Relaxed structures from a DFT study of these cases:
- tricarbonyl(trimethylenemethane)ruthenium adsorbed on a full inhibitor layer of (3-aminopropyl)triethoxysilane (bound by APTES + H* → SiC7H18NO2* + C2H6O; 1.4 per nm²) on amorphous SiO2 with 4.1 OH per nm²
- the reaction [C7H18NO2Si]* + Ru(tmm)(CO)3 → [C7H18NO2Si]Ru(tmm)(CO)2* + CO (Ru(tmm)(CO)3 = tricarbonyl(trimethylenemethane)ruthenium) at a full inhibitor layer of (3-aminopropyl)triethoxysilane (bound by APTES + H* → SiC7H18NO2* + C2H6O; 1.4 per nm²) on amorphous SiO2 with 4.1 OH per nm²
- the reaction O-H* + Ru(tmm)(CO)3 → O-Ru(CO)3(tmm·H)* (Ru(tmm)(CO)3 = tricarbonyl(trimethylenemethane)ruthenium) at a full inhibitor layer of (3-aminopropyl)triethoxysilane (bound by APTES + H* → SiC7H18NO2* + C2H6O; 1.4 per nm²) on amorphous SiO2 with 4.1 OH per nm²
- the reaction Ru(tmm)(CO)3 → Ru(tmm)(CO)2* + CO (Ru(tmm)(CO)3 = tricarbonyl(trimethylenemethane)ruthenium) at a full inhibitor layer of (3-aminopropyl)triethoxysilane (bound by APTES + H* → SiC7H18NO2* + C2H6O; 1.4 per nm²) on amorphous SiO2 with 4.1 OH per nm²
- tricarbonyl(trimethylenemethane)ruthenium adsorbed on a full inhibitor layer of (3-aminopropyl)triethoxysilane (bound by APTES + H* → SiC7H18NO2* + C2H6O; 1.4 per nm²), less one molecule per cell, on amorphous SiO2 with 4.1 OH per nm²
- the reaction O-H* + Ru(tmm)(CO)3 → O-Ru(CO)3(tmm·H)* (Ru(tmm)(CO)3 = tricarbonyl(trimethylenemethane)ruthenium) at a full inhibitor layer of (3-aminopropyl)triethoxysilane (bound by APTES + H* → SiC7H18NO2* + C2H6O; 1.4 per nm²), less one molecule per cell, on amorphous SiO2 with 4.1 OH per nm²
- the reaction Ru(tmm)(CO)3 → Ru(tmm)(CO)2* + CO (Ru(tmm)(CO)3 = tricarbonyl(trimethylenemethane)ruthenium) at a full inhibitor layer of (3-aminopropyl)triethoxysilane (bound by APTES + H* → SiC7H18NO2* + C2H6O; 1.4 per nm²), less one molecule per cell, on amorphous SiO2 with 4.1 OH per nm²
- the reaction [C7H18NO2Si]* + Ru(tmm)(CO)3 → [C7H18NO2Si]Ru(tmm)(CO)2* + CO (Ru(tmm)(CO)3 = tricarbonyl(trimethylenemethane)ruthenium) at a full inhibitor layer of (3-aminopropyl)triethoxysilane (bound by APTES + H* → SiC7H18NO2* + C2H6O; 1.4 per nm²), less one molecule per cell, on amorphous SiO2 with 4.1 OH per nm²

They can include metastable forms and reference structures, such as a clean host or a free molecule. Learned potentials proposed many of the starting structures, and made any amorphous part.

A slab (C21H52N2O67RuSi31), relaxed in r2SCAN+rVV10 with the first 34 atoms held:
174
Lattice="12.0481 0 0 -0.1842 12.0409 0 0 0 32.5" pbc="T T F"
H 6.495 8.504 6
H 1.397 2.37 6.221
H 5.891 4.253 6.189
H 11.44 11.547 6.236
O 0.269 11.591 6.618
O 0.771 2.226 6.933
O 8.161 3.645 7.092
H 10.633 4.226 7.212
Si 6.606 3.958 7.436
Si 6.571 8.685 7.449
Si 0.771 0.764 7.654
O 7.192 10.182 7.744
H 2.94 4.14 7.884
Si 9.444 3.98 8.027
O 5.941 2.668 8.148
O 7.549 7.546 8.092
O 5.076 8.57 8.086
O 2.237 0.405 8.21
O 6.488 5.182 8.481
O 9.145 0.083 8.704
O 11.695 0.874 8.784
O 9.067 5.368 8.81
O 3.884 10.753 8.875
O 9.703 2.679 8.951
Si 7.654 6.183 8.968
Si 7.948 10.878 9.001
Si 3.326 0.06 9.347
Si 10.2 1.178 9.301
Si 4.285 9.267 9.312
O 8.806 9.659 9.647
O 2.968 8.441 9.835
O 6.863 11.426 10.101
O 5.329 9.28 10.562
O 2.308 11.819 10.685
Si 3.019 4.289 9.326
O 3.017 5.883 9.471
O 4.471 1.162 9.658
Si 5.369 2.51 9.671
O 4.383 3.74 9.993
O 1.798 3.569 10.12
O 7.295 6.461 10.514
Si 2.85 7.023 10.569
O 6.522 2.604 10.819
O 10.342 1.097 10.903
O 1.391 6.81 11.247
Si 9.172 9.461 11.219
O 11.707 3.289 11.521
O 10.656 9.992 11.485
Si 1.273 3.311 11.629
O 4.121 7.036 11.589
O 8.989 7.954 11.744
Si 7.087 11.499 11.707
O 9.021 3.168 11.782
Si 10.438 2.37 11.913
Si 4.968 8.399 11.923
Si 7.59 2.428 12.036
Si 7.652 7.056 11.965
Si 1.988 0.283 12.129
O 7.964 0.854 12.066
O 8.131 10.334 12.107
O 1.921 1.922 12.213
O 0.307 11.794 12.331
O 6.4 7.949 12.526
O 1.684 4.587 12.583
Si 1.15 6.132 12.702
O 5.826 11.355 12.711
Si 11.403 10.588 12.784
O 3.987 9.267 12.868
O 7.965 5.897 13.022
O 11.691 6.132 13.296
O 2.716 11.617 13.271
O 10.764 1.834 13.396
O 0.215 9.344 13.352
O 7.076 2.763 13.532
O 1.927 7.175 13.694
O 10.33 11.244 13.825
Si 3.353 10.279 13.961
H 7.761 10.094 14.151
H 2.587 3.395 14.294
H 4.693 4.956 14.332
Si 1.13 8.453 14.352
Si 5.929 11.34 14.367
Si 10.3 0.705 14.454
Si 8.489 5.714 14.547
O 9.142 4.227 14.662
O 8.779 1.032 14.85
O 7.145 10.382 14.835
Si 7.399 1.908 14.917
Si 11.265 6.444 14.865
O 9.683 6.791 14.874
O 2.263 9.481 14.878
O 4.531 10.76 14.941
O 6.22 0.785 14.953
H 9.992 4.216 15.133
H 0.708 2.507 15.343
C 2.585 3.361 15.38
H 5.161 3.68 15.432
C 4.705 4.674 15.392
O 0.082 7.75 15.38
H 2.715 5.498 15.639
O 7.281 5.993 15.554
O 11.267 0.836 15.735
H 3.157 2.472 15.672
N 1.184 3.26 15.837
H 0.26 4.444 15.76
O 11.509 5.159 15.8
C 3.27 4.599 15.924
H 9.826 10.1 15.929
H 2.102 0.417 16.077
O 7.252 2.742 16.263
Si 5.838 5.815 16.297
O 5.078 7.249 16.397
H 6.052 9.048 16.545
H 1.176 2.959 16.81
H 8.01 3.194 16.759
H 3.247 4.567 17.02
C 10.024 9.961 16.996
C 2.075 0.146 17.141
H 10.351 8.93 17.128
C 5.559 8.331 17.205
H 3.643 9.299 17.221
H 1.815 11.096 17.197
H 4.208 0.262 17.345
Si 11.446 0.353 17.304
H 9.685 4.638 17.255
O 11.133 10.777 17.391
H 0.482 8.22 17.628
H 8.016 9.504 17.553
H 8.369 11.227 17.592
O 0.918 0.739 17.75
H 9.343 1.426 17.738
C 3.315 0.639 17.847
H 3.353 1.731 17.839
N 8.984 4.121 17.782
O 6.248 5.296 17.799
C 8.779 10.238 17.808
H 5.071 3.597 17.947
H 6.299 7.958 17.923
C 4.402 8.971 17.933
H 11.354 3.178 17.955
H 8.226 4.779 17.962
H 0.382 5.778 18.031
C 10.257 1.324 18.336
H 4.747 9.84 18.499
C 5.562 4.334 18.592
O 9.008 7.117 18.604
C 0.857 8.336 18.636
H 3.944 8.264 18.627
C 10.747 2.721 18.746
H 3.323 0.307 18.886
H 1.204 9.326 18.906
H 8.991 10.168 18.877
C 9.604 3.683 19.04
H 3.823 5.56 18.965
C 0.766 5.955 19.03
H 9.977 0.756 19.228
H 6.321 3.789 19.162
C 9.974 7.253 19.206
C 1.406 7.204 19.312
C 4.576 5.003 19.526
H 11.401 2.638 19.617
H 8.842 3.186 19.649
H 9.983 4.535 19.618
H 1.062 5.08 19.597
H 4.065 4.257 20.14
H 5.09 5.703 20.186
Ru 11.589 7.425 20.209
C 1.734 7.422 20.687
H 2.12 8.389 20.983
C 11.139 9.093 21.028
H 2.048 6.578 21.289
O 10.9 10.121 21.472
C 11.066 6.263 21.634
O 10.785 5.544 22.48

A slab (C21H52N2O67RuSi31), relaxed in r2SCAN+rVV10 with the first 34 atoms held:
174
Lattice="12.0481 0 0 -0.1842 12.0409 0 0 0 32.5" pbc="T T F"
H 6.495 8.504 6
H 1.397 2.37 6.221
H 5.891 4.253 6.189
H 11.44 11.547 6.236
O 0.269 11.591 6.618
O 0.771 2.226 6.933
O 8.161 3.645 7.092
H 10.633 4.226 7.212
Si 6.606 3.958 7.436
Si 6.571 8.685 7.449
Si 0.771 0.764 7.654
O 7.192 10.182 7.744
H 2.94 4.14 7.884
Si 9.444 3.98 8.027
O 5.941 2.668 8.148
O 7.549 7.546 8.092
O 5.076 8.57 8.086
O 2.237 0.405 8.21
O 6.488 5.182 8.481
O 9.145 0.083 8.704
O 11.695 0.874 8.784
O 9.067 5.368 8.81
O 3.884 10.753 8.875
O 9.703 2.679 8.951
Si 7.654 6.183 8.968
Si 7.948 10.878 9.001
Si 3.326 0.06 9.347
Si 10.2 1.178 9.301
Si 4.285 9.267 9.312
O 8.806 9.659 9.647
O 2.968 8.441 9.835
O 6.863 11.426 10.101
O 5.329 9.28 10.562
O 2.308 11.819 10.685
Si 3.019 4.29 9.327
O 3.009 5.884 9.477
O 4.469 1.163 9.658
Si 5.367 2.511 9.669
O 4.385 3.744 9.992
O 1.803 3.567 10.124
O 7.304 6.45 10.522
Si 2.845 7.025 10.575
O 6.527 2.606 10.808
O 10.349 1.101 10.901
Si 9.169 9.456 11.22
O 1.39 6.813 11.263
O 11.712 3.303 11.519
O 10.659 9.973 11.485
Si 1.278 3.315 11.634
O 4.118 7.04 11.594
Si 7.093 11.506 11.705
O 9.029 3.177 11.766
O 8.982 7.952 11.753
Si 10.445 2.379 11.906
Si 4.966 8.403 11.923
Si 7.6 2.435 12.018
Si 7.647 7.052 11.978
Si 1.979 0.284 12.126
O 7.975 0.861 12.054
O 8.135 10.34 12.106
O 1.915 1.921 12.217
O 0.3 11.788 12.32
O 6.394 7.951 12.527
O 1.696 4.586 12.59
Si 1.159 6.13 12.719
O 5.83 11.375 12.705
Si 11.403 10.58 12.781
O 3.99 9.275 12.869
O 7.942 5.915 13.066
O 11.707 6.121 13.328
O 2.702 11.618 13.269
O 10.773 1.837 13.385
O 0.217 9.344 13.364
O 7.085 2.775 13.512
O 1.939 7.176 13.709
O 10.323 11.239 13.812
Si 3.35 10.289 13.957
H 7.799 10.168 14.171
Si 10.31 0.704 14.436
H 2.629 3.503 14.379
H 4.605 5.32 14.43
Si 1.136 8.455 14.365
Si 5.928 11.363 14.361
O 9.188 4.221 14.628
Si 8.512 5.7 14.571
O 8.789 1.035 14.834
O 7.135 10.394 14.833
O 6.229 0.808 14.946
Si 7.415 1.922 14.893
Si 11.284 6.441 14.898
O 9.699 6.786 14.891
O 2.273 9.484 14.882
O 4.525 10.794 14.925
H 10.025 4.203 15.123
H 5.142 3.884 15.264
H 0.789 2.514 15.43
C 4.684 4.867 15.425
O 0.097 7.753 15.4
C 2.631 3.441 15.465
O 7.345 5.927 15.645
O 11.289 0.819 15.712
H 3.233 2.563 15.734
H 0.276 4.463 15.825
O 11.518 5.162 15.842
H 2.67 5.567 15.822
H 10.095 9.564 15.776
N 1.235 3.288 15.918
C 3.288 4.688 16.035
H 2.093 0.399 16.14
O 7.284 2.782 16.222
Si 5.908 5.82 16.423
H 6.946 8.636 16.487
H 8.048 3.215 16.721
O 5.362 7.336 16.688
C 9.946 9.883 16.81
H 9.048 10.514 16.835
H 1.227 3.018 16.899
H 4.77 9.844 17.044
H 3.333 4.605 17.126
C 2.059 0.09 17.194
Si 11.409 0.216 17.245
O 11.101 10.635 17.22
H 1.877 11.037 17.217
H 9.772 4.601 17.313
C 6.251 8.309 17.264
H 8.987 8.046 17.356
H 4.172 0.356 17.458
H 2.034 7.638 17.518
H 9.258 1.243 17.648
H 5.139 3.381 17.717
H 10.711 8.101 17.715
C 9.791 8.688 17.714
O 0.849 0.581 17.791
N 9.036 4.092 17.8
C 5.477 9.493 17.793
C 3.241 0.647 17.949
H 11.294 2.945 17.889
O 6.2 5.159 17.895
H 3.194 1.738 17.987
H 8.311 4.773 18.023
H 0.715 8.819 18.032
H 6.169 10.309 18.02
H 6.827 7.843 18.073
C 10.157 1.124 18.265
C 1.554 8.195 18.314
C 5.736 3.929 18.451
C 10.687 2.505 18.688
H 6.606 3.302 18.66
H 9.572 8.994 18.737
H 4.931 9.244 18.701
O 1.415 4.194 18.906
H 3.251 0.273 18.975
C 9.61 3.525 19.031
H 3.835 7.049 19.046
H 9.856 0.553 19.148
C 1.316 5.236 19.378
H 11.367 2.383 19.533
H 4.062 4.783 19.516
C 2.334 8.553 19.454
H 8.805 3.05 19.601
C 4.954 4.19 19.717
H 10.037 4.309 19.669
C 3.322 7.59 19.833
H 4.641 3.245 20.166
Ru 1.204 6.957 20.177
C 11.341 7 20.306
H 0.762 9.78 20.301
H 5.565 4.733 20.441
O 10.204 7.005 20.436
C 1.606 9.142 20.533
H 3.881 7.744 20.748
H 2.121 9.343 21.464
C 1.487 6.371 21.972
O 1.698 6.039 23.047

A slab (C21H52N2O67RuSi31), relaxed in r2SCAN+rVV10 with the first 34 atoms held:
174
Lattice="12.0481 0 0 -0.1842 12.0409 0 0 0 32.5" pbc="T T F"
H 6.495 8.504 6
H 1.397 2.37 6.221
H 5.891 4.253 6.189
H 11.44 11.547 6.236
O 0.269 11.591 6.618
O 0.771 2.226 6.933
O 8.161 3.645 7.092
H 10.633 4.226 7.212
Si 6.606 3.958 7.436
Si 6.571 8.685 7.449
Si 0.771 0.764 7.654
O 7.192 10.182 7.744
H 2.94 4.14 7.884
Si 9.444 3.98 8.027
O 5.941 2.668 8.148
O 7.549 7.546 8.092
O 5.076 8.57 8.086
O 2.237 0.405 8.21
O 6.488 5.182 8.481
O 9.145 0.083 8.704
O 11.695 0.874 8.784
O 9.067 5.368 8.81
O 3.884 10.753 8.875
O 9.703 2.679 8.951
Si 7.654 6.183 8.968
Si 7.948 10.878 9.001
Si 3.326 0.06 9.347
Si 10.2 1.178 9.301
Si 4.285 9.267 9.312
O 8.806 9.659 9.647
O 2.968 8.441 9.835
O 6.863 11.426 10.101
O 5.329 9.28 10.562
O 2.308 11.819 10.685
Si 3.017 4.289 9.327
O 2.998 5.882 9.478
O 4.468 1.165 9.658
Si 5.366 2.512 9.669
O 4.385 3.747 9.99
O 1.804 3.558 10.121
O 7.3 6.456 10.517
Si 2.842 7.025 10.575
O 6.523 2.605 10.812
O 10.345 1.104 10.902
Si 9.173 9.462 11.22
O 1.388 6.817 11.268
O 11.713 3.302 11.515
O 10.66 9.985 11.493
Si 1.28 3.31 11.632
O 4.12 7.035 11.589
O 8.987 7.955 11.747
Si 7.09 11.503 11.705
O 9.02 3.179 11.768
Si 10.439 2.386 11.902
Si 4.968 8.398 11.921
Si 7.591 2.436 12.027
Si 7.652 7.055 11.97
Si 1.988 0.282 12.131
O 7.963 0.861 12.066
O 8.137 10.341 12.106
O 1.919 1.92 12.219
O 0.311 11.786 12.337
O 6.398 7.946 12.525
O 1.702 4.586 12.582
Si 1.161 6.128 12.723
O 5.824 11.353 12.7
Si 11.397 10.59 12.795
O 3.986 9.264 12.867
O 7.963 5.904 13.038
O 11.713 6.099 13.343
O 2.721 11.615 13.27
O 10.76 1.858 13.386
O 0.192 9.345 13.389
O 7.075 2.779 13.52
O 1.933 7.18 13.711
O 10.315 11.266 13.814
Si 3.355 10.278 13.96
H 7.805 10.154 14.162
Si 10.298 0.73 14.44
Si 1.128 8.455 14.374
Si 5.929 11.343 14.355
H 2.486 3.638 14.464
H 4.536 5.224 14.455
Si 8.502 5.723 14.557
O 9.146 4.235 14.681
O 7.144 10.384 14.826
O 6.217 0.791 14.928
O 8.779 1.059 14.852
Si 7.387 1.924 14.905
Si 11.277 6.439 14.903
O 9.698 6.8 14.872
O 2.267 9.486 14.883
O 4.536 10.759 14.936
H 9.973 4.218 15.192
H 5.19 3.888 15.385
O 0.099 7.742 15.412
C 2.583 3.485 15.536
C 4.684 4.854 15.477
O 7.312 6.01 15.586
O 11.281 0.858 15.715
H 0.75 2.543 15.673
H 3.171 2.57 15.679
H 10.077 9.515 15.675
H 0.248 4.49 15.932
O 11.48 5.174 15.876
H 2.038 0.385 16.099
N 1.223 3.34 16.097
H 2.721 5.569 16.069
O 7.207 2.761 16.242
C 3.323 4.658 16.155
Si 5.873 5.971 16.344
O 5.179 7.442 16.42
H 9.067 10.634 16.593
H 6.209 9.204 16.655
C 9.901 9.926 16.671
H 7.959 3.175 16.778
H 1.289 3.102 17.085
O 11.102 10.598 17.092
C 2.034 0.082 17.156
Si 11.398 0.175 17.216
H 3.442 4.467 17.23
H 3.782 9.554 17.164
H 1.871 11.029 17.181
H 8.717 8.245 17.278
C 5.646 8.498 17.268
H 4.15 0.368 17.374
H 9.661 4.536 17.464
H 9.216 1.108 17.641
C 9.573 8.819 17.638
H 10.428 8.147 17.725
O 0.83 0.547 17.781
H 0.38 6.444 17.798
C 3.227 0.661 17.877
H 3.179 1.753 17.889
N 8.917 3.986 17.888
O 6.279 5.494 17.865
C 4.462 9.168 17.923
H 11.184 2.877 17.983
H 6.327 8.095 18.028
H 8.168 4.64 18.118
H 1.411 7.909 18.211
C 10.114 0.999 18.262
C 0.978 6.969 18.533
H 3.92 8.453 18.545
H 9.342 9.217 18.629
H 4.791 9.998 18.552
H 4.418 5.966 18.671
C 10.573 2.382 18.75
H 3.257 0.312 18.91
H 4.844 3.477 18.85
C 5.389 5.559 18.979
H 9.83 0.379 19.118
C 9.437 3.337 19.1
H 0.285 4.528 19.307
H 11.23 2.252 19.614
H 8.617 2.786 19.57
C 5.225 4.185 19.589
C 1.624 6.213 19.558
H 5.814 6.256 19.71
H 9.792 4.073 19.831
H 6.185 3.81 19.948
O 9.132 6.583 19.876
C 0.888 5.076 20.021
C 10.238 6.763 20.115
H 2.734 7.916 20.327
H 4.531 4.221 20.432
C 2.258 6.979 20.587
Ru 0.021 7.076 20.568
C 11.908 8.984 20.587
O 11.833 10.125 20.56
H 1.266 4.509 20.863
H 2.664 6.461 21.448
C 11.843 6.769 22.441
O 11.751 6.572 23.564

A slab (C14H46N2O64Si31), relaxed in r2SCAN+rVV10 with the first 34 atoms held:
157
Lattice="12.0481 0 0 -0.1842 12.0409 0 0 0 27.5" pbc="T T F"
H 6.495 8.504 6
H 1.397 2.37 6.221
H 5.891 4.253 6.189
H 11.44 11.547 6.235
O 0.269 11.591 6.618
O 0.771 2.226 6.933
O 8.161 3.645 7.092
H 10.633 4.226 7.212
Si 6.606 3.958 7.436
Si 6.571 8.685 7.449
Si 0.771 0.764 7.654
O 7.192 10.182 7.743
H 2.94 4.14 7.884
Si 9.444 3.98 8.027
O 5.941 2.668 8.148
O 7.549 7.546 8.092
O 5.076 8.57 8.086
O 2.237 0.405 8.21
O 6.488 5.182 8.481
O 9.145 0.083 8.704
O 11.695 0.874 8.784
O 9.067 5.368 8.81
O 3.884 10.753 8.875
O 9.703 2.679 8.951
Si 7.654 6.183 8.968
Si 7.948 10.878 9
Si 3.326 0.06 9.347
Si 10.2 1.178 9.301
Si 4.285 9.267 9.312
O 8.806 9.659 9.647
O 2.968 8.441 9.835
O 6.863 11.426 10.101
O 5.329 9.28 10.562
O 2.308 11.819 10.685
Si 3.018 4.287 9.326
O 3.02 5.881 9.471
O 4.472 1.161 9.658
Si 5.369 2.509 9.671
O 4.381 3.738 9.995
O 1.796 3.568 10.118
O 7.296 6.459 10.515
Si 2.851 7.023 10.568
O 6.523 2.604 10.818
O 10.344 1.096 10.903
O 1.391 6.81 11.243
Si 9.174 9.461 11.218
O 11.706 3.29 11.526
O 10.66 9.988 11.483
Si 1.272 3.312 11.629
O 4.122 7.036 11.589
O 8.991 7.954 11.743
Si 7.089 11.497 11.708
O 9.023 3.166 11.784
Si 10.438 2.367 11.916
Si 4.969 8.399 11.923
Si 7.591 2.427 12.034
Si 7.654 7.058 11.965
Si 1.987 0.281 12.13
O 7.966 0.854 12.064
O 8.134 10.334 12.107
O 1.915 1.92 12.212
O 0.31 11.785 12.341
O 6.401 7.949 12.525
O 1.687 4.588 12.579
Si 1.154 6.134 12.699
O 5.831 11.356 12.717
Si 11.401 10.58 12.788
O 3.99 9.27 12.867
O 7.97 5.904 13.026
O 11.697 6.134 13.296
O 2.722 11.621 13.27
O 10.766 1.826 13.398
O 0.202 9.334 13.366
O 7.073 2.762 13.53
O 1.934 7.177 13.688
O 10.319 11.235 13.82
Si 3.355 10.282 13.959
H 2.676 3.361 14.227
H 7.772 10.104 14.176
H 4.712 4.998 14.285
Si 1.133 8.447 14.358
Si 5.93 11.341 14.374
Si 10.295 0.695 14.452
Si 8.501 5.715 14.547
O 9.143 4.224 14.657
O 8.777 1.033 14.848
O 7.141 10.38 14.85
Si 7.398 1.91 14.914
Si 11.283 6.436 14.871
O 9.7 6.781 14.887
O 2.261 9.487 14.871
O 4.529 10.763 14.943
O 6.22 0.787 14.959
H 10.003 4.209 15.111
H 0.755 2.506 15.165
C 2.635 3.335 15.312
C 4.726 4.698 15.34
H 5.2 3.714 15.363
O 0.103 7.733 15.394
H 3.21 2.456 15.628
H 2.715 5.473 15.572
O 7.299 6 15.563
O 11.261 0.807 15.735
N 1.22 3.22 15.72
H 0.266 4.439 15.71
O 11.519 5.131 15.783
C 3.289 4.588 15.863
H 9.968 10.013 15.982
H 2.099 0.397 16.129
O 7.254 2.75 16.26
Si 5.833 5.846 16.266
O 5.084 7.287 16.333
H 1.175 2.858 16.672
H 7.998 3.237 16.734
H 5.937 9.119 16.674
H 3.259 4.555 16.958
H 3.476 9.24 17.109
C 10.121 9.914 17.061
C 2.057 0.188 17.206
H 9.661 4.72 17.219
C 5.421 8.341 17.241
H 10.515 8.913 17.24
Si 11.429 0.389 17.32
H 1.793 11.145 17.328
H 4.187 0.312 17.43
H 8.111 9.349 17.501
O 11.144 10.82 17.487
H 8.371 11.087 17.568
H 9.32 1.49 17.689
O 0.893 0.818 17.762
H 3.331 1.81 17.825
N 8.968 4.213 17.763
O 6.189 5.346 17.79
C 8.821 10.12 17.803
C 3.288 0.72 17.898
H 11.326 3.231 17.88
H 5.101 3.581 17.851
C 4.162 8.884 17.877
H 8.21 4.867 17.952
H 6.104 7.965 18.012
C 10.223 1.392 18.304
C 5.561 4.304 18.532
H 3.659 8.111 18.462
H 4.404 9.718 18.54
C 10.732 2.789 18.69
H 8.977 10.053 18.881
H 3.283 0.45 18.955
C 9.613 3.772 19.008
H 3.764 5.412 18.987
H 6.351 3.765 19.064
H 9.92 0.849 19.204
H 11.409 2.704 19.543
C 4.555 4.87 19.51
H 8.859 3.29 19.638
H 10.018 4.621 19.574
H 4.096 4.068 20.092
H 5.04 5.563 20.199

A slab (C14H46N2O64Si31), relaxed in r2SCAN+rVV10 with the first 34 atoms held:
157
Lattice="12.0481 0 0 -0.1842 12.0409 0 0 0 27.5" pbc="T T F"
H 6.495 8.504 6
H 1.397 2.37 6.221
H 5.891 4.253 6.189
H 11.44 11.547 6.235
O 0.269 11.591 6.618
O 0.771 2.226 6.933
O 8.161 3.645 7.092
H 10.633 4.226 7.212
Si 6.606 3.958 7.436
Si 6.571 8.685 7.449
Si 0.771 0.764 7.654
O 7.192 10.182 7.743
H 2.94 4.14 7.884
Si 9.444 3.98 8.027
O 5.941 2.668 8.148
O 7.549 7.546 8.092
O 5.076 8.57 8.086
O 2.237 0.405 8.21
O 6.488 5.182 8.481
O 9.145 0.083 8.704
O 11.695 0.874 8.784
O 9.067 5.368 8.81
O 3.884 10.753 8.875
O 9.703 2.679 8.951
Si 7.654 6.183 8.968
Si 7.948 10.878 9
Si 3.326 0.06 9.347
Si 10.2 1.178 9.301
Si 4.285 9.267 9.312
O 8.806 9.659 9.647
O 2.968 8.441 9.835
O 6.863 11.426 10.101
O 5.329 9.28 10.562
O 2.308 11.819 10.685
Si 3.015 4.29 9.331
O 3.02 5.885 9.469
O 4.476 1.159 9.66
Si 5.372 2.509 9.677
O 4.382 3.736 9.994
O 1.794 3.586 10.139
O 7.3 6.457 10.516
Si 2.849 7.021 10.573
O 6.52 2.601 10.842
O 10.335 1.09 10.903
Si 9.201 9.472 11.207
O 1.394 6.796 11.259
O 10.68 10.02 11.453
O 11.72 3.253 11.566
O 4.13 7.031 11.584
Si 1.287 3.311 11.656
O 9.017 7.961 11.713
Si 7.098 11.472 11.709
O 9.03 3.152 11.822
Si 10.445 2.337 11.943
Si 7.666 7.089 11.947
Si 4.968 8.398 11.916
Si 2.003 0.297 12.131
O 7.961 0.832 12.073
Si 7.599 2.405 12.051
O 8.163 10.331 12.107
O 1.967 1.932 12.216
O 0.313 11.831 12.337
O 6.412 7.98 12.505
O 1.686 4.584 12.613
Si 1.148 6.126 12.722
O 5.855 11.294 12.729
O 3.97 9.261 12.847
Si 11.433 10.594 12.759
O 7.997 5.977 13.047
O 11.693 6.142 13.331
O 0.282 9.349 13.258
O 2.735 11.625 13.265
O 10.728 1.781 13.424
O 7.119 2.696 13.576
O 1.944 7.177 13.694
O 10.367 11.189 13.844
Si 3.356 10.28 13.943
H 7.791 9.985 14.212
Si 1.148 8.472 14.31
H 4.507 4.761 14.444
Si 5.954 11.234 14.383
Si 10.332 0.641 14.495
H 2.481 3.545 14.625
Si 8.359 6.056 14.628
O 8.807 0.956 14.92
Si 7.407 1.783 14.925
Si 11.264 6.509 14.892
O 9.703 6.944 14.869
O 2.263 9.501 14.868
O 7.155 10.279 14.873
O 4.532 10.719 14.937
O 6.242 0.678 14.986
O 8.762 4.599 15.161
H 3.384 5.88 15.184
O 0.091 7.833 15.349
H 8.033 4.004 15.421
C 3.94 4.955 15.36
O 7.095 6.699 15.393
C 2.959 3.808 15.568
O 11.302 0.724 15.77
H 3.525 2.93 15.903
O 11.556 5.314 15.911
H 0.447 4.96 16.068
O 7.251 2.75 16.192
O 5.042 7.988 16.326
H 10.917 9.842 16.445
N 1.887 4.159 16.527
C 4.914 5.114 16.535
Si 5.944 6.652 16.546
H 1.789 11.831 16.547
H 5.559 4.232 16.593
H 2.942 1.21 16.904
H 1.479 3.302 16.9
H 3.953 9.579 16.919
H 7.819 3.048 17.002
H 2.501 7.488 17.032
H 0.558 9.962 16.958
H 8.988 4.626 17.248
C 2.194 0.534 17.322
H 2.293 4.635 17.328
C 11.57 9.972 17.314
Si 11.571 0.694 17.384
C 4.301 8.645 17.354
H 4.368 5.142 17.487
O 1.024 1.317 17.613
H 11.046 3.64 17.658
H 9.395 1.615 17.782
H 7.481 8.579 17.81
C 3.125 7.833 17.86
H 11.57 7.894 17.868
O 11.282 11.215 17.947
N 8.525 4.124 18.005
O 6.67 6.671 18.022
H 8.648 7.265 17.966
H 4.972 8.89 18.187
C 10.343 1.689 18.328
H 7.761 4.728 18.305
C 7.683 7.636 18.333
C 11.355 8.863 18.318
H 3.454 6.965 18.436
H 3.464 11.379 18.351
H 2.505 8.45 18.514
C 10.694 3.157 18.576
C 2.537 11.911 18.573
H 10.323 8.872 18.668
H 1.809 11.204 18.974
C 9.505 3.952 19.09
H -0.041 9.003 19.183
H 2.931 0.62 19.337
H 10.176 1.181 19.283
H 11.515 3.221 19.295
H 9.843 4.926 19.467
C 7.716 7.84 19.829
H 9.023 3.425 19.919
H 8.487 8.56 20.105
H 6.754 8.212 20.184
H 7.926 6.897 20.338
